Relaxed structures: Na2RuBr6

In Na2RuBr6, every Br atom was replaced by Cl or I. Each began in the structure of Na2RuBr6, and the atoms and the lattice relaxed within its symmetry.

Na2RuBr6 (R-3), spin-polarized, relaxed in rVV10:
{"group": "R-3", "cell": {"a": 7.052, "c": 17.245}, "sites": [["Br", "18f", 0.0217, 0.6234, 0.7525], ["Na", "6c", 0, 0, 0.3072], ["Ru", "3a", 0, 0, 0]]}

Na2RuCl6 (R-3), spin-polarized, relaxed in r2SCAN+rVV10:
{"group": "R-3", "cell": {"a": 6.643, "c": 16.33}, "sites": [["Cl", "18f", 0.0243, 0.4058, 0.749], ["Na", "6c", 0, 0, 0.3033], ["Ru", "3a", 0, 0, 0]]}

Na2RuI6 (R-3), spin-polarized, relaxed in r2SCAN+rVV10:
{"group": "R-3", "cell": {"a": 7.52, "c": 19.072}, "sites": [["I", "18f", 0.027, 0.6334, 0.7511], ["Na", "6c", 0, 0, 0.3161], ["Ru", "3a", 0, 0, 0]]}

Na2RuCl6 (R-3), held on the lattice of Na2RuBr6, spin-polarized, relaxed in rVV10:
{"group": "R-3", "cell": {"a": 7.052, "c": 17.245}, "sites": [["Cl", "18f", 0.0178, 0.7305, 0.0783], ["Na", "6c", 0, 0, 0.3221], ["Ru", "3a", 0, 0, 0]]}

Na2RuCl6 (R-3), held on the lattice of Na2RuBr6, spin-polarized, relaxed in r2SCAN+rVV10:
{"group": "R-3", "cell": {"a": 6.993, "c": 17.435}, "sites": [["Cl", "18f", 0.0176, 0.7321, 0.0762], ["Na", "6c", 0, 0, 0.3228], ["Ru", "3a", 0, 0, 0]]}
